Relaxed structures from a DFT study of P on Si's site in Si3N4 (P63/m)

They can include metastable forms and reference structures, such as a clean host or a free molecule. Learned potentials proposed many of the starting structures, and made any amorphous part.

A periodic cell (N96PSi71, charge -3), relaxed in HSE06:
168
Lattice="0 -13.173 0 11.4082 -6.5865 0 -3.8027 6.5865 11.6245" pbc="T T T"
N 8.64 -15.365 0.722
Si 5.341 -14.715 0.721
Si 10.02 -14.319 0.727
N 5.263 -12.956 0.727
N 8.97 -11.214 0.718
N 1.454 -11.055 0.718
Si -0.176 -10.495 0.722
Si 7.384 -10.513 0.715
N -0.007 -8.767 0.725
N 7.58 -8.796 0.707
N 4.811 -8.719 0.739
Si 1.585 -8.092 0.729
Si 9.181 -8.15 0.731
Si 6.23 -7.733 0.728
N 1.38 -6.371 0.732
N 8.997 -6.407 0.728
N 5.175 -4.729 0.724
Si 3.613 -3.859 0.726
N 0.997 -2.285 0.686
N 3.907 -2.275 0.744
P 0.788 -0.616 1.28
N 10.407 -17.588 2.175
Si 7.817 -15.849 2.173
N 6.276 -15.103 2.188
N 9.981 -13.362 2.173
N 2.217 -13.323 2.23
Si 5.192 -12.026 2.162
Si 2.23 -11.609 2.17
Si 9.832 -11.613 2.184
N 3.829 -10.962 2.198
N 6.589 -10.989 2.184
Si 4.011 -9.247 2.181
N 9.877 -8.735 2.202
N 2.433 -8.53 2.184
N 6.225 -6.804 2.199
Si 1.365 -5.396 2.181
Si 9.003 -5.447 2.173
Si 6.018 -5.077 2.169
N -0.005 -4.361 2.22
N 2.799 -4.447 2.178
N 7.62 -4.4 2.18
Si 0.198 -2.558 2.192
N 8.642 -15.367 3.628
Si 5.394 -14.694 3.609
Si 10.021 -14.317 3.617
N 5.2 -12.962 3.63
N 8.963 -11.222 3.647
N 1.402 -11.115 3.647
Si -0.202 -10.483 3.629
Si 7.389 -10.507 3.639
N -0.006 -8.766 3.621
N 4.807 -8.747 3.641
Si 1.588 -8.093 3.632
Si 9.17 -8.143 3.639
Si 6.215 -7.743 3.645
N 1.394 -6.376 3.635
N 9.029 -6.402 3.63
N 5.182 -4.608 3.625
Si 3.581 -3.895 3.605
Si 2.395 -1.16 3.612
N 7.572 -8.792 3.683
N 1.067 -2.268 3.711
N 3.803 -2.179 3.651
Si 5.175 -12.02 5.082
Si 2.206 -11.649 5.082
N 3.801 -10.973 5.097
N 6.579 -11.002 5.094
Si 4.005 -9.258 5.088
N 2.428 -8.543 5.088
N -1.423 -6.8 5.073
N 6.188 -6.786 5.093
Si 1.382 -5.433 5.085
Si 8.993 -5.44 5.076
Si -1.601 -5.078 5.094
Si 6.01 -5.058 5.075
N -0.011 -4.413 5.125
N 2.796 -4.425 5.08
N 7.61 -4.399 5.073
Si 0.216 -2.702 5.11
Si 7.818 -2.68 5.071
N -1.378 -1.986 5.095
N 6.235 -1.967 5.077
N 2.385 -0.199 5.093
N -1.011 2.167 5.08
N 8.626 -15.365 6.518
N 5.213 -12.969 6.538
N 1.376 -11.201 6.544
N 8.975 -11.205 6.543
Si -0.21 -10.498 6.541
Si 7.397 -10.502 6.544
N 0 -8.786 6.513
N 4.822 -8.761 6.537
Si 1.588 -8.106 6.544
Si 9.2 -8.11 6.542
Si -1.387 -7.745 6.529
Si 6.223 -7.739 6.542
N 1.417 -6.383 6.539
N 9.013 -6.382 6.534
N 5.18 -4.606 6.533
Si 3.588 -3.908 6.528
N 3.8 -2.193 6.534
Si 5.394 -1.524 6.528
Si 2.416 -1.152 6.533
N 7.603 -8.781 6.551
N 1.015 -2.178 6.565
N -1.425 -6.804 7.949
Si 5.185 -12.02 7.993
N 3.805 -10.98 7.988
N 6.581 -10.992 7.994
Si 4.011 -9.263 7.992
N 2.433 -8.559 7.987
N 6.185 -6.785 7.988
Si 1.381 -5.435 7.995
Si -1.596 -5.089 8.011
Si 6.015 -5.056 7.987
N -0.001 -4.395 8.002
N 2.782 -4.404 7.98
N 7.606 -4.387 7.973
Si 0.207 -2.68 8.01
Si 7.829 -2.664 7.986
N -1.372 -1.958 7.996
N 6.231 -1.972 7.979
N 2.404 -0.203 7.989
Si -2.42 1.16 7.99
Si 2.21 1.521 7.998
N -1.011 2.166 7.99
Si 7.402 -10.483 9.445
N 0.011 -8.785 9.397
N 4.834 -8.775 9.435
N 7.595 -8.763 9.448
Si 6.216 -7.734 9.445
N 1.457 -6.376 9.431
N 5.172 -4.619 9.436
N -2.417 -4.522 9.421
Si 3.582 -3.919 9.444
N 3.806 -2.202 9.424
N 1.018 -2.149 9.447
Si -2.216 -1.513 9.447
Si 5.399 -1.528 9.441
Si 2.434 -1.156 9.439
N -2.409 0.207 9.434
N 5.22 0.201 9.442
N 1.382 1.963 9.448
N -2.778 4.414 9.418
Si 1.59 -8.106 9.457
Si -1.36 -7.698 9.496
Si -0.209 2.689 9.461
N -1.267 -6.66 10.735
Si 5.198 -12.028 10.906
N 3.816 -10.984 10.893
N 6.602 -11.002 10.901
Si 4.012 -9.26 10.895
N 2.467 -8.526 10.884
N 6.172 -6.791 10.893
Si 1.338 -5.445 10.9
Si -1.554 -5.071 10.871
Si 6.012 -5.064 10.895
N 2.774 -4.414 10.888
N 7.599 -4.41 10.865
N 0.026 -4.328 10.904
Si 7.837 -2.689 10.874
Si 0.214 -2.641 10.907
N 6.217 -1.995 10.885
N -1.366 -1.919 10.898
N 2.426 -0.217 10.886
Si -2.413 1.16 10.898
Si 2.216 1.507 10.906
N -1.004 2.142 10.891

A periodic cell (N96PSi71, net moment 1 μB), relaxed in HSE06:
168
Lattice="0 -13.173 0 11.4082 -6.5865 0 -3.8027 6.5865 11.6245" pbc="T T T"
N 8.621 -15.343 0.736
Si 5.382 -14.698 0.743
Si 10.027 -14.325 0.732
N 5.207 -12.972 0.732
N 1.378 -11.2 0.727
N 8.979 -11.198 0.723
Si -0.202 -10.487 0.735
Si 7.391 -10.497 0.726
N 0.004 -8.773 0.732
N 4.818 -8.762 0.726
N 7.595 -8.781 0.711
Si 1.595 -8.097 0.724
Si 9.18 -8.097 0.652
Si 6.219 -7.74 0.725
N 1.403 -6.372 0.722
N 9.014 -6.374 0.727
N 5.177 -4.612 0.726
Si 3.588 -3.914 0.726
N 3.785 -2.197 0.728
N 0.971 -2.146 0.689
Si 2.401 -1.155 0.716
N 10.015 -8.556 2.126
N 10.391 -17.581 2.181
Si 7.808 -15.842 2.19
N 6.218 -15.147 2.2
N 2.385 -13.381 2.173
N 9.995 -13.376 2.184
Si 5.183 -12.022 2.183
Si 2.212 -11.655 2.179
Si 9.814 -11.65 2.177
N 3.803 -10.979 2.181
N 6.585 -10.998 2.178
Si 4.011 -9.262 2.18
N 2.428 -8.551 2.178
N 6.192 -6.789 2.176
Si 1.376 -5.428 2.179
Si 8.987 -5.428 2.183
Si 6.013 -5.063 2.181
N -0.004 -4.386 2.171
N 2.781 -4.41 2.18
N 7.605 -4.389 2.18
Si 0.193 -2.667 2.152
N 8.61 -15.341 3.644
Si 10.019 -14.328 3.636
N 5.212 -12.968 3.637
N 1.377 -11.202 3.633
N 8.98 -11.2 3.631
Si -0.209 -10.498 3.635
Si 7.395 -10.494 3.628
N -0.004 -8.781 3.635
N 4.82 -8.761 3.632
N 7.603 -8.779 3.618
Si 1.588 -8.105 3.632
Si 9.194 -8.108 3.599
Si 6.223 -7.74 3.629
N 1.403 -6.381 3.63
N 9.018 -6.382 3.627
N 5.176 -4.617 3.634
Si 3.59 -3.912 3.635
N 1.007 -2.173 3.61
N 3.797 -2.197 3.641
Si 2.416 -1.158 3.627
Si 5.392 -14.696 3.671
Si 5.193 -12.012 5.081
Si 2.214 -11.657 5.085
N 3.804 -10.978 5.087
N 6.59 -10.987 5.081
Si 4.014 -9.262 5.086
N 2.429 -8.554 5.085
N -1.41 -6.791 5.088
N 6.199 -6.794 5.085
Si 1.379 -5.435 5.086
Si 8.987 -5.432 5.082
Si -1.593 -5.066 5.084
Si 6.015 -5.067 5.087
N -0.001 -4.393 5.082
N 2.784 -4.42 5.087
N 7.605 -4.39 5.088
Si 0.207 -2.677 5.068
Si 7.795 -2.665 5.101
N -1.38 -1.979 5.059
N 6.212 -1.96 5.14
N 2.391 -0.21 5.083
N -1.015 2.172 5.085
N 8.647 -15.366 6.54
N 5.231 -12.943 6.538
N 1.378 -11.206 6.539
N 8.979 -11.205 6.539
Si -0.207 -10.5 6.536
Si 7.394 -10.5 6.539
N 0.008 -8.784 6.54
N 4.823 -8.765 6.54
N 7.608 -8.786 6.534
Si 1.597 -8.106 6.541
Si 9.202 -8.118 6.522
Si -1.371 -7.742 6.538
Si 6.228 -7.746 6.536
N 1.41 -6.382 6.541
N 9.032 -6.394 6.528
N 5.179 -4.625 6.543
Si 3.593 -3.921 6.54
N 1.009 -2.175 6.527
N 3.788 -2.211 6.548
Si 2.418 -1.163 6.537
Si 5.362 -1.495 6.641
Si 5.176 -12.01 7.987
N 3.799 -10.973 8.002
N 6.584 -10.993 7.998
Si 4.017 -9.257 7.996
N 2.434 -8.552 7.995
N -1.401 -6.792 7.99
N 6.199 -6.802 7.991
Si 1.381 -5.434 7.995
Si -1.59 -5.068 7.991
Si 6.022 -5.079 7.989
N 0.001 -4.393 7.991
N 2.785 -4.413 7.999
N 7.628 -4.434 7.987
Si 0.211 -2.678 7.983
Si 7.897 -2.738 7.998
N -1.373 -1.973 7.985
N 6.304 -2.041 8.027
N 2.396 -0.208 7.992
Si -2.4 1.125 7.987
Si 2.21 1.52 7.993
N -1.014 2.171 7.991
P 5.303 -1.442 9.229
Si 7.398 -10.493 9.447
N 0.011 -8.784 9.444
N 7.609 -8.78 9.445
Si -1.362 -7.739 9.444
Si 6.227 -7.742 9.448
N 1.408 -6.384 9.448
N -2.427 -4.615 9.443
N 5.178 -4.636 9.439
N 1.025 -2.183 9.441
Si -2.207 -1.523 9.443
Si 2.412 -1.151 9.444
N 1.376 1.969 9.446
Si -0.21 2.675 9.447
N -2.744 4.392 9.44
N 4.821 -8.758 9.452
Si 1.599 -8.108 9.451
Si 3.601 -3.933 9.453
N 3.814 -2.202 9.486
N -2.384 0.201 9.45
N 5.243 0.224 9.472
N 6.163 -1.914 10.746
Si 7.766 -2.641 10.848
Si 5.2 -11.993 10.929
N 3.807 -10.973 10.9
N 6.596 -10.977 10.908
Si 4.012 -9.254 10.907
N 2.424 -8.557 10.911
N -1.408 -6.788 10.892
N 6.201 -6.791 10.901
Si 1.378 -5.439 10.903
Si -1.591 -5.064 10.897
Si 6.011 -5.067 10.896
N 0.002 -4.393 10.898
N 2.784 -4.423 10.9
N 7.591 -4.369 10.885
Si 0.212 -2.678 10.898
N -1.371 -1.972 10.897
N 2.392 -0.203 10.895
Si -2.432 1.17 10.895
Si 2.213 1.524 10.899
N -1.019 2.174 10.897

A periodic cell (N96PSi71, charge +1), relaxed in HSE06:
168
Lattice="0 -13.173 0 11.4082 -6.5865 0 -3.8027 6.5865 11.6245" pbc="T T T"
N 8.625 -15.356 0.726
Si 5.392 -14.696 0.727
Si 10.028 -14.333 0.726
N 5.221 -12.967 0.72
N 1.377 -11.202 0.722
N 8.983 -11.194 0.721
Si -0.209 -10.503 0.723
Si 7.393 -10.502 0.727
N 0 -8.787 0.715
N 4.82 -8.76 0.725
N 7.598 -8.783 0.706
Si 1.593 -8.108 0.72
Si 9.173 -8.103 0.724
Si 6.215 -7.739 0.728
N 1.403 -6.381 0.722
N 9.017 -6.386 0.724
N 5.176 -4.617 0.722
Si 3.589 -3.911 0.724
N 0.99 -2.152 0.707
N 3.795 -2.194 0.725
Si 2.418 -1.148 0.72
N 10.39 -17.588 2.174
Si 7.814 -15.849 2.181
N 6.226 -15.149 2.183
N 2.391 -13.378 2.174
N 9.994 -13.38 2.176
Si 5.183 -12.021 2.176
Si 2.21 -11.652 2.177
Si 9.816 -11.655 2.178
N 3.803 -10.98 2.177
N 6.586 -10.999 2.177
Si 4.01 -9.263 2.179
N 2.426 -8.557 2.175
N 10.024 -8.563 2.156
N 6.197 -6.792 2.178
Si 1.379 -5.434 2.177
Si 8.987 -5.43 2.183
Si 6.012 -5.066 2.178
N -0.001 -4.391 2.171
N 2.78 -4.409 2.176
N 7.605 -4.394 2.173
Si 0.206 -2.677 2.17
N 8.617 -15.347 3.637
Si 5.39 -14.698 3.635
Si 10.024 -14.328 3.632
N 5.214 -12.972 3.63
N 1.373 -11.203 3.63
N 8.981 -11.201 3.629
Si -0.212 -10.498 3.629
Si 7.394 -10.5 3.631
N -0.004 -8.782 3.627
N 4.819 -8.764 3.631
N 7.602 -8.784 3.624
Si 1.589 -8.108 3.629
Si 9.193 -8.11 3.625
Si 6.22 -7.743 3.632
N 1.408 -6.382 3.631
N 9.015 -6.385 3.628
N 5.176 -4.617 3.631
Si 3.589 -3.913 3.629
N 1.012 -2.173 3.621
N 3.798 -2.197 3.638
Si 2.418 -1.155 3.626
Si 5.183 -12.017 5.076
Si 2.209 -11.652 5.082
N 3.802 -10.98 5.09
N 6.588 -11.003 5.085
Si 4.011 -9.262 5.084
N 2.424 -8.56 5.084
N -1.413 -6.792 5.085
N 6.194 -6.794 5.085
Si 1.38 -5.434 5.084
Si 8.986 -5.434 5.083
Si -1.592 -5.066 5.083
Si 6.013 -5.069 5.082
N 0 -4.392 5.083
N 2.783 -4.411 5.084
N 7.605 -4.392 5.086
Si 0.208 -2.676 5.077
Si 7.812 -2.677 5.088
N -1.377 -1.971 5.077
N 6.221 -1.978 5.104
N 2.394 -0.206 5.081
N -1.022 2.177 5.083
N 5.215 -12.973 6.536
N 1.373 -11.204 6.538
N 8.983 -11.201 6.538
Si -0.214 -10.497 6.535
Si 7.397 -10.504 6.537
N -0.008 -8.78 6.537
N 4.823 -8.769 6.539
N 7.606 -8.788 6.541
Si 1.589 -8.109 6.537
Si 9.199 -8.109 6.535
Si -1.385 -7.734 6.539
Si 6.225 -7.747 6.536
N 1.418 -6.38 6.541
N 9.009 -6.382 6.537
N 5.18 -4.609 6.539
Si 3.59 -3.916 6.533
N 1.017 -2.173 6.531
Si 5.37 -1.517 6.536
Si 2.413 -1.152 6.53
N 8.596 -15.326 6.552
N 3.795 -2.197 6.555
Si 5.183 -12.02 7.972
N 3.808 -10.988 8.005
N 6.59 -11.019 7.996
Si 4.016 -9.263 7.992
N 2.427 -8.567 7.989
N -1.404 -6.785 7.991
N 6.196 -6.796 7.989
Si 1.385 -5.431 7.992
Si -1.586 -5.06 7.989
Si 6.012 -5.077 7.986
N 0.008 -4.387 7.992
N 2.788 -4.394 7.996
N 7.596 -4.382 7.991
Si 0.219 -2.673 7.987
Si 7.828 -2.677 8.006
N -1.365 -1.964 7.991
N 2.406 -0.203 7.987
Si -2.425 1.156 7.988
Si 2.207 1.525 7.989
N -1.027 2.182 7.989
N 6.197 -1.945 8.065
Si 7.401 -10.5 9.442
N 0.003 -8.781 9.443
N 4.824 -8.767 9.444
N 7.607 -8.786 9.441
Si 1.597 -8.11 9.444
Si -1.365 -7.729 9.442
Si 6.227 -7.745 9.443
N 1.422 -6.382 9.443
N -2.422 -4.611 9.442
N 5.184 -4.617 9.442
Si 3.608 -3.925 9.442
N 1.053 -2.183 9.441
N 3.871 -2.16 9.442
Si -2.209 -1.518 9.44
P 5.387 -1.507 9.442
Si 2.421 -1.13 9.441
N 5.214 0.143 9.442
N -2.404 0.209 9.442
N 1.37 1.966 9.442
Si -0.215 2.677 9.442
N -2.781 4.426 9.442
N 6.197 -1.945 10.82
Si 5.183 -12.02 10.912
N 3.808 -10.988 10.881
N 6.589 -11.019 10.888
Si 4.016 -9.263 10.897
N 2.428 -8.568 10.899
N -1.403 -6.785 10.894
N 6.195 -6.795 10.896
Si 1.385 -5.431 10.893
Si -1.586 -5.06 10.895
Si 6.012 -5.076 10.899
N 0.008 -4.388 10.892
N 2.788 -4.394 10.889
N 7.596 -4.381 10.891
Si 0.218 -2.673 10.895
Si 7.828 -2.677 10.878
N -1.365 -1.964 10.889
N 2.406 -0.203 10.896
Si -2.426 1.156 10.896
Si 2.207 1.525 10.895
N -1.027 2.182 10.895

A periodic cell (N96PSi71, net moment 1 μB), relaxed in HSE06:
168
Lattice="0 -13.173 0 11.4082 -6.5865 0 -3.8027 6.5865 11.6245" pbc="T T T"
N 8.61 -15.33 0.719
Si 5.386 -14.667 0.723
Si 10.026 -14.318 0.716
P 2.465 -14.173 0.725
N 5.239 -12.952 0.725
N 1.365 -11.244 0.726
N 8.982 -11.183 0.72
Si -0.211 -10.505 0.724
Si 7.392 -10.487 0.725
N -0.005 -8.783 0.722
N 4.819 -8.775 0.732
N 7.61 -8.771 0.729
Si 1.586 -8.102 0.727
Si 9.205 -8.094 0.726
Si 6.217 -7.74 0.735
N 1.409 -6.373 0.726
N 9.007 -6.371 0.725
N 5.154 -4.572 0.73
Si 3.56 -3.872 0.727
N 1.098 -2.073 0.726
N 3.744 -2.117 0.725
N 10.382 -17.579 2.179
Si 7.8 -15.842 2.167
N 6.204 -15.149 2.173
N 10.003 -13.359 2.163
Si 5.184 -12.011 2.181
Si 2.197 -11.682 2.196
Si 9.824 -11.628 2.169
N 3.789 -10.992 2.181
N 6.583 -10.986 2.177
Si 4.004 -9.274 2.181
N 2.422 -8.557 2.178
N 10.059 -8.533 2.175
N 6.177 -6.783 2.18
Si 1.376 -5.419 2.177
Si 8.978 -5.425 2.178
Si 5.996 -5.054 2.178
N 0.011 -4.356 2.157
N 2.772 -4.385 2.18
N 7.592 -4.386 2.172
Si 0.249 -2.635 2.186
N 2.296 -13.411 2.319
N 8.609 -15.341 3.614
Si 5.381 -14.691 3.634
Si 10.016 -14.322 3.607
N 5.209 -12.966 3.63
N 1.369 -11.193 3.648
N 8.981 -11.188 3.621
Si -0.217 -10.495 3.633
Si 7.392 -10.489 3.628
N -0.011 -8.776 3.622
N 4.817 -8.769 3.631
N 7.606 -8.773 3.625
Si 1.583 -8.105 3.628
Si 9.202 -8.102 3.63
Si 6.217 -7.739 3.63
N 1.404 -6.375 3.626
N 9.008 -6.377 3.63
N 5.164 -4.617 3.634
Si 3.582 -3.909 3.641
N 1.016 -2.21 3.675
N 3.795 -2.198 3.656
Si 2.4 -1.181 3.721
Si 5.177 -12.017 5.084
Si 2.201 -11.656 5.1
N 3.794 -10.98 5.089
N 6.581 -10.994 5.078
Si 4.005 -9.263 5.083
N 2.421 -8.553 5.08
N -1.428 -6.792 5.054
N 6.184 -6.793 5.084
Si 1.372 -5.435 5.087
Si 8.977 -5.431 5.084
Si -1.606 -5.069 5.077
Si 6.003 -5.068 5.083
N -0.014 -4.405 5.095
N 2.774 -4.414 5.09
N 7.594 -4.393 5.074
Si 0.194 -2.692 5.11
Si 7.804 -2.677 5.068
N -1.382 -1.97 5.09
N 6.22 -1.971 5.083
N 2.383 -0.208 5.149
N -1.029 2.176 5.084
N 8.614 -15.361 6.516
N 5.208 -12.966 6.538
N 8.968 -11.198 6.527
Si -0.22 -10.499 6.536
Si 7.384 -10.495 6.534
N -0.01 -8.784 6.519
N 4.812 -8.764 6.537
N 7.596 -8.78 6.538
Si 1.583 -8.109 6.534
Si 9.188 -8.107 6.541
Si -1.394 -7.748 6.494
Si 6.214 -7.742 6.537
N 1.405 -6.383 6.539
N 9.006 -6.382 6.537
N 5.167 -4.618 6.535
Si 3.582 -3.913 6.543
Si 5.384 -1.519 6.538
N 1.366 -11.199 6.551
N 1.009 -2.188 6.56
N 3.792 -2.198 6.556
Si 2.408 -1.161 6.582
N -1.421 -6.795 7.927
Si 5.176 -12.016 7.99
N 3.794 -10.977 7.996
N 6.575 -10.991 7.987
Si 4.004 -9.26 7.99
N 2.419 -8.557 7.987
N 6.181 -6.793 7.988
Si 1.373 -5.433 7.992
Si -1.604 -5.071 7.977
Si 6.001 -5.07 7.987
N -0.011 -4.396 7.996
N 2.778 -4.412 7.997
N 7.592 -4.404 7.978
Si 0.199 -2.681 8.009
Si 7.8 -2.691 7.966
N -1.384 -1.966 7.998
N 6.223 -1.971 7.987
N 2.38 -0.205 8.023
Si -2.43 1.152 7.99
Si 2.202 1.521 8.002
N -1.028 2.172 7.989
Si 7.388 -10.493 9.439
N -0.007 -8.784 9.418
N 4.807 -8.752 9.445
N 7.594 -8.775 9.445
Si 1.579 -8.105 9.437
Si -1.403 -7.768 9.354
Si 6.214 -7.734 9.444
N 1.406 -6.381 9.445
N -2.436 -4.607 9.429
N 5.179 -4.604 9.443
Si 3.589 -3.904 9.446
Si -2.22 -1.517 9.45
Si 5.399 -1.515 9.447
N 5.207 0.21 9.444
Si -0.22 2.677 9.438
N -2.786 4.376 9.402
N 1.014 -2.185 9.459
N 3.803 -2.188 9.461
Si 2.413 -1.154 9.47
N -2.399 0.213 9.45
N 1.362 1.973 9.451
N -1.508 -6.824 10.757
Si 5.175 -12.01 10.896
N 3.79 -10.971 10.899
N 6.579 -10.991 10.894
Si 3.999 -9.255 10.895
N 2.402 -8.562 10.898
N 6.201 -6.773 10.892
Si 1.381 -5.425 10.894
Si -1.606 -5.096 10.881
Si 6.022 -5.042 10.896
N -0.015 -4.407 10.901
N 2.78 -4.401 10.897
N 7.616 -4.356 10.916
Si 0.2 -2.688 10.907
N -1.381 -1.971 10.901
N 6.256 -1.947 10.901
N 2.374 -0.195 10.916
Si -2.426 1.168 10.9
Si 2.194 1.533 10.906
N -1.031 2.202 10.899
Si -3.554 3.951 10.89

A periodic cell (N96PSi71, charge -1), relaxed in HSE06:
168
Lattice="0 -13.173 0 11.4082 -6.5865 0 -3.8027 6.5865 11.6245" pbc="T T T"
N 8.639 -15.373 0.732
Si 5.343 -14.722 0.729
Si 10.019 -14.336 0.735
N 5.249 -12.959 0.727
N 8.976 -11.214 0.73
N 1.431 -11.069 0.728
Si -0.209 -10.487 0.729
Si 7.395 -10.499 0.727
N -0.001 -8.774 0.73
N 4.829 -8.758 0.725
N 7.611 -8.786 0.725
Si 1.597 -8.116 0.728
Si 9.201 -8.108 0.726
Si 6.236 -7.738 0.721
N 1.409 -6.396 0.728
N 8.996 -6.385 0.728
N 5.17 -4.715 0.726
Si 3.617 -3.85 0.727
N 3.883 -2.251 0.729
N 0.991 -2.213 0.727
P 1.181 -0.506 0.728
N 2.191 -13.324 2.131
N 10.403 -17.591 2.182
Si 7.814 -15.845 2.188
N 6.268 -15.107 2.192
N 9.98 -13.391 2.191
Si 5.198 -12.029 2.168
Si 9.806 -11.672 2.183
Si 2.217 -11.583 2.197
N 3.822 -10.974 2.192
N 6.592 -10.99 2.185
Si 4.026 -9.256 2.183
N 2.439 -8.552 2.187
N 10.023 -8.575 2.186
N 6.218 -6.806 2.188
Si 1.402 -5.444 2.178
Si 8.988 -5.431 2.179
Si 6.013 -5.078 2.171
N -0.006 -4.428 2.173
N 2.785 -4.429 2.177
N 7.609 -4.393 2.189
Si 0.189 -2.729 2.183
Si 2.395 -1.156 3.542
N 8.639 -15.364 3.648
Si 5.392 -14.694 3.616
N 5.197 -12.964 3.631
N 8.98 -11.211 3.638
Si -0.214 -10.483 3.64
Si 7.397 -10.5 3.637
N -0.001 -8.771 3.638
N 4.825 -8.76 3.641
N 7.609 -8.786 3.647
Si 1.595 -8.107 3.64
Si 9.197 -8.107 3.636
Si 6.232 -7.744 3.638
N 1.407 -6.386 3.638
N 9.022 -6.381 3.635
N 5.178 -4.612 3.629
Si 3.587 -3.899 3.608
N 1.009 -2.203 3.613
N 3.791 -2.178 3.627
Si 10.023 -14.328 3.652
N 1.391 -11.126 3.651
N 2.372 -0.205 5.033
Si 5.179 -12.019 5.082
Si 2.207 -11.649 5.083
N 3.802 -10.976 5.094
N 6.586 -11.001 5.088
Si 4.013 -9.26 5.092
N 2.432 -8.548 5.096
N -1.414 -6.794 5.11
N 6.198 -6.79 5.089
Si 1.386 -5.43 5.084
Si 8.987 -5.428 5.087
Si -1.59 -5.07 5.092
Si 6.01 -5.061 5.08
N 0 -4.393 5.084
N 2.787 -4.407 5.078
N 7.605 -4.39 5.094
Si 0.214 -2.678 5.076
Si 7.816 -2.672 5.093
N -1.372 -1.97 5.086
N 6.23 -1.966 5.083
N -1.017 2.178 5.092
N 5.21 -12.967 6.538
N 1.373 -11.203 6.54
N 8.98 -11.204 6.541
Si -0.211 -10.494 6.549
Si 7.395 -10.499 6.541
N 0 -8.777 6.549
N 4.822 -8.762 6.544
N 7.607 -8.782 6.542
Si 1.592 -8.103 6.549
Si 9.2 -8.103 6.538
Si 6.224 -7.74 6.542
N 1.407 -6.377 6.542
N 9.017 -6.378 6.54
N 5.176 -4.614 6.538
Si 3.589 -3.908 6.53
N 1.022 -2.173 6.526
N 3.801 -2.191 6.529
Si 5.394 -1.52 6.533
Si 2.422 -1.146 6.5
N 8.624 -15.347 6.551
Si -1.383 -7.736 6.579
Si 5.181 -12.018 7.993
N 3.801 -10.978 7.992
N 6.588 -11 7.993
Si 4.01 -9.261 7.998
N 2.427 -8.551 8
N -1.431 -6.793 8.045
N 6.192 -6.791 7.993
Si 1.378 -5.431 7.996
Si -1.593 -5.064 7.999
Si 6.014 -5.066 7.99
N 0 -4.388 7.982
N 2.784 -4.412 7.988
N 7.605 -4.394 7.995
Si 0.215 -2.672 7.981
Si 7.818 -2.677 8
N -1.368 -1.962 7.987
N 6.232 -1.97 7.988
N 2.395 -0.205 7.969
Si -2.416 1.158 7.997
Si 2.207 1.522 7.995
N -1.016 2.181 8.001
Si 7.391 -10.484 9.444
N 4.836 -8.779 9.442
N 7.605 -8.771 9.447
Si 6.22 -7.742 9.447
N 1.395 -6.376 9.449
N 5.177 -4.623 9.445
N -2.411 -4.539 9.43
Si 3.593 -3.912 9.44
N 1.024 -2.172 9.433
N 3.807 -2.199 9.427
Si -2.207 -1.521 9.442
Si 5.394 -1.521 9.44
Si 2.43 -1.156 9.424
N -2.395 0.2 9.442
N 5.218 0.204 9.445
N 1.375 1.973 9.447
N -0.012 -8.764 9.454
Si 1.588 -8.106 9.467
Si -1.408 -7.743 9.538
Si -0.215 2.688 9.471
N -2.795 4.384 9.464
Si 5.185 -12.019 10.902
N 3.806 -10.98 10.895
N 6.601 -11.006 10.901
Si 4.011 -9.259 10.901
N 2.465 -8.52 10.891
N 6.177 -6.804 10.903
N -1.612 -6.738 10.949
Si 1.396 -5.442 10.911
Si 6.003 -5.085 10.901
Si -1.585 -4.996 10.884
N 0.02 -4.387 10.886
N 2.789 -4.403 10.894
N 7.6 -4.428 10.906
Si 0.224 -2.669 10.892
Si 7.794 -2.729 10.895
N -1.363 -1.965 10.894
N 6.22 -1.989 10.891
N 2.415 -0.22 10.879
Si -2.401 1.143 10.903
Si 2.209 1.507 10.905
N -1.017 2.158 10.902
